Relaxed surfaces of AgCd2InSe4 (Cm)

Miller indices refer to the conventional cell with roughly a = 15.7 Å, b = 4.3 Å, c = 7.5 Å, beta = 117.2°. A slab's termination, or an adsorbate's site, needn't be the most stable one. Unless it was free, the lattice is the bulk crystal's, which may come from another functional.

A (11-1) slab (3 Ag, 6 Cd, 3 In and 12 Se atoms), relaxed in r2SCAN+rVV10 with the first 8 atoms held:
24
Lattice="8.1511 0 0 -3.7935 7.3921 0 0 0 23.1676" pbc="T T F"
Se 3.188 0.473 10.939
Ag 0.999 1.88 10.914
Se 5.26 4.108 11.002
In 2.974 5.404 11.06
Se 7.361 0.327 12.219
Cd 5.068 1.709 12.237
Cd -1.014 5.624 12.163
Se 1.135 4.108 12.254
Se -1.507 5.684 6.869
Se 4.023 2.165 7.253
Ag -3.425 6.955 7.877
In 1.952 3.217 8.216
Cd 5.846 3.759 8.359
Cd -0.102 7.156 8.439
Se -0.223 1.986 8.532
Se 2.34 5.788 8.558
Se 4.181 2.284 14.656
Ag 1.87 3.777 14.754
Se -1.692 5.883 14.758
In 4.177 7.276 14.793
Cd -1.681 3.28 15.281
Cd 0.542 7.195 15.324
Se 0.378 2.045 16.071
Se 2.531 5.871 16.172

A (010) slab (5 Ag, 10 Cd, 5 In and 20 Se atoms), relaxed in r2SCAN+rVV10:
40
Lattice="7.4331 0 0 0.3488 14.0427 0 0 0 22.9746" pbc="T T F"
Se 7.363 2.642 6.88
Se 2.99 5.771 6.863
Se 0.394 9.355 7.112
Se 3.014 13.126 7.141
Cd 2.235 3.364 7.625
Ag 0.45 0.303 7.768
In 1.026 6.999 7.821
Cd 2.519 10.722 7.774
Cd 6.517 3.225 9.234
Ag 3.807 6.687 9.168
Se 6.565 6.022 9.342
Se 4.073 9.32 9.307
Cd 6.521 10.254 9.28
Se 6.684 12.877 9.274
In 4.258 13.722 9.302
Se 3.942 2.351 9.35
Se 0.112 2.382 11.487
Cd 2.582 3.198 11.487
Se 2.845 5.858 11.487
In 0.425 6.775 11.487
Se 0.431 9.406 11.487
Cd 3.019 10.297 11.487
Se 2.939 12.985 11.487
Ag 0.342 13.769 11.487
Se 3.942 2.351 13.625
Se 6.565 6.022 13.633
Cd 6.517 3.225 13.741
Se 4.073 9.32 13.667
Cd 6.521 10.254 13.695
Se 6.684 12.877 13.701
In 4.258 13.722 13.673
Ag 3.807 6.687 13.807
Ag 0.45 0.303 15.207
In 1.026 6.999 15.153
Cd 2.519 10.722 15.201
Cd 2.235 3.364 15.35
Se 3.014 13.126 15.833
Se 0.394 9.355 15.862
Se 7.363 2.642 16.095
Se 2.99 5.771 16.112

A (001) slab (2 Ag, 4 Cd, 2 In and 8 Se atoms), relaxed in r2SCAN+rVV10 with the first 6 atoms held:
16
Lattice="4.2873 0 0 2.1437 7.8642 0 0 0 26.9361" pbc="T T F"
Se 4.287 7.514 11.139
Se 2.144 3.925 11.69
Ag 4.287 3.481 13.1
Cd 4.287 7.712 13.836
Se 4.287 1.212 14.374
Se 4.287 5.336 15.069
Se 2.144 5.896 7.651
Cd 4.287 4.486 7.92
Se 4.287 1.938 8.441
In 2.144 2.006 10.003
Cd 2.144 6.169 10.251
In 2.144 5.238 16.609
Cd 4.287 1.868 16.893
Se 2.144 3.041 17.948
Se 2.144 7.277 18.232
Ag 4.287 6.542 19.15

A (31-3) slab (5 Ag, 10 Cd, 5 In and 20 Se atoms), relaxed in r2SCAN+rVV10 with the first 8 atoms held:
40
Lattice="10.1589 0 0 0.5749 10.2696 0 0 0 23.233" pbc="T T F"
Se 7.082 3.241 11.534
Ag 5.325 5.161 11.489
Cd 4.614 9.534 11.51
Se 1.175 2.251 11.606
Cd 9.495 4.196 11.638
Se 2.203 8.376 11.643
Se 6.339 7.553 11.667
In 10.528 10.256 11.744
Se 1.133 2.748 6.784
Se 2.186 8.218 7.037
Se 6.806 3.225 7.348
Ag 0.927 0.345 7.441
Se 6.57 7.387 7.494
Cd 9.285 3.87 7.739
Cd 4.458 8.945 7.884
In 5.583 5.173 8.419
Ag 2.25 2.432 9.061
Cd 1.927 7.025 9.295
Se 4.306 0.731 9.395
Se 9.323 10.046 9.406
Cd 6.779 1.598 9.479
Se 9.678 5.838 9.535
Se 3.424 4.846 9.641
In 7.954 7.82 9.689
Cd 6.868 1.745 13.668
Se 3.737 4.92 13.655
Se 9.687 5.77 13.716
Se 4.393 0.648 13.794
In 2.551 2.519 13.867
Cd 1.852 6.955 13.935
Ag 7.802 7.636 13.86
Se 9.115 9.998 13.853
In 5.801 5.276 15.165
Ag 0.5 0.077 15.399
Cd 9.48 3.807 15.369
Cd 4.433 8.894 15.435
Se 7.005 3.174 15.931
Se 1.34 2.425 16.108
Se 6.498 7.477 16.137
Se 2.147 8.15 16.188

A (20-1) slab (4 Ag, 8 Cd, 4 In and 16 Se atoms), relaxed in r2SCAN+rVV10 with the first 12 atoms held:
32
Lattice="8.3087 0 0 -2.2123 8.2843 0 0 0 27.4031" pbc="T T F"
Se 1.581 2.641 11.916
Se 0.475 6.783 11.916
Se 5.752 1.536 12.648
Se 4.646 5.678 12.648
Ag 3.832 3.242 13.075
Ag 2.726 7.384 13.075
Cd -0.227 2.158 13.702
Cd -1.333 6.3 13.702
Se 0.388 0.104 15.305
Se -0.719 4.246 15.305
Se 3.267 3.091 15.716
Se 2.161 7.233 15.716
Cd 2.332 7.282 8.635
Se 3.808 1.337 8.786
Se 2.898 4.893 8.769
Se 6.831 4.046 9.118
Se 5.558 8.146 9.171
In 6.087 1.728 10.127
In 5.047 5.695 10.127
Cd 1.776 0.498 10.451
Cd 0.761 4.617 10.456
In 2.569 0.675 16.514
In 1.471 4.843 16.674
Cd 5.566 3.831 17.062
Cd 4.533 7.779 17.07
Se 6.666 1.8 18.489
Se 4.769 5.75 18.645
Ag -1.094 5.674 18.91
Se 2.087 0.269 19.086
Cd 4.434 1.082 19.232
Ag 1.123 2.582 19.168
Se 1.289 5.053 19.207

A (11-2) slab (4 Ag, 8 Cd, 4 In and 16 Se atoms), relaxed in r2SCAN+rVV10 with the first 13 atoms held:
32
Lattice="8.1511 0 0 -2.666 9.9342 0 0 0 25.3137" pbc="T T F"
Cd 5.068 3.472 10.705
In 4.101 9.537 10.996
Se 7.361 2.183 11.205
Se -1.764 8.313 11.426
Cd 2.779 0.219 11.936
Ag 2.127 6.214 12.177
Se 2.262 8.782 12.587
Se 4.316 4.918 12.727
Cd 6.196 6.55 13.469
In -0.256 2.681 13.759
Se 0.337 5.261 13.968
Se 2.029 1.457 14.189
Cd 3.907 3.297 14.699
Se -0.803 8.635 6.911
Cd 1.036 9.617 8.218
Se 3.589 8.969 8.505
Se 5.203 5.115 8.611
Cd -1.293 7.195 8.912
In 3.151 6.476 9.1
Se 0.886 5.713 9.84
Se 3.329 1.703 9.887
Ag 1.337 3.235 10.027
Ag 2.941 8.928 15.067
Se 6.018 1.701 15.199
Se 5.375 7.982 15.524
Cd -0.533 9.229 15.734
In 1.063 5.818 16.536
Ag 6.782 3.24 16.955
Se 3.187 4.388 17.022
Se 1.435 8.33 17.049
Cd 5.313 5.899 17.055
Se -0.701 5.147 18.347

A (31-1) slab (4 Ag, 8 Cd, 4 In and 16 Se atoms), relaxed in r2SCAN+rVV10 with the first 12 atoms held:
32
Lattice="8.3087 0 0 -2.3748 8.2458 0 0 0 27.2929" pbc="T T F"
Se 6.388 6.023 11.801
Se 7.384 1.787 11.954
Se 3.247 3.044 12.374
Se 2.065 7.057 12.458
Cd 5.054 1.339 13.092
Cd 4.112 5.394 13.062
Ag 0.996 2.5 13.561
In -0.131 6.378 13.732
Se 1.561 0.325 15.067
Se 0.181 4.335 15.22
Se 4.353 5.592 15.64
Se 5.546 1.359 15.724
In 4.977 1.028 8.423
Se 3.888 7.124 8.402
Se 5.088 3.559 8.633
Se 2.501 0.425 8.824
Se 0.716 4.358 8.914
Cd 1.564 6.624 9.849
Cd 2.626 2.869 9.862
In 7.002 3.824 10.417
Ag 5.193 8.046 10.364
Cd 6.145 3.881 16.415
Cd 5.205 7.954 16.383
Ag 2.231 4.544 16.826
In 3.331 0.702 16.974
Se 1.286 6.707 18.243
Se 3.012 2.715 18.544
Cd 0.497 2.795 18.676
Se 8.114 0.136 19.015
Cd -1.158 6.245 18.995
Ag 3.412 7.62 19.044
Se 6.511 3.789 19.074
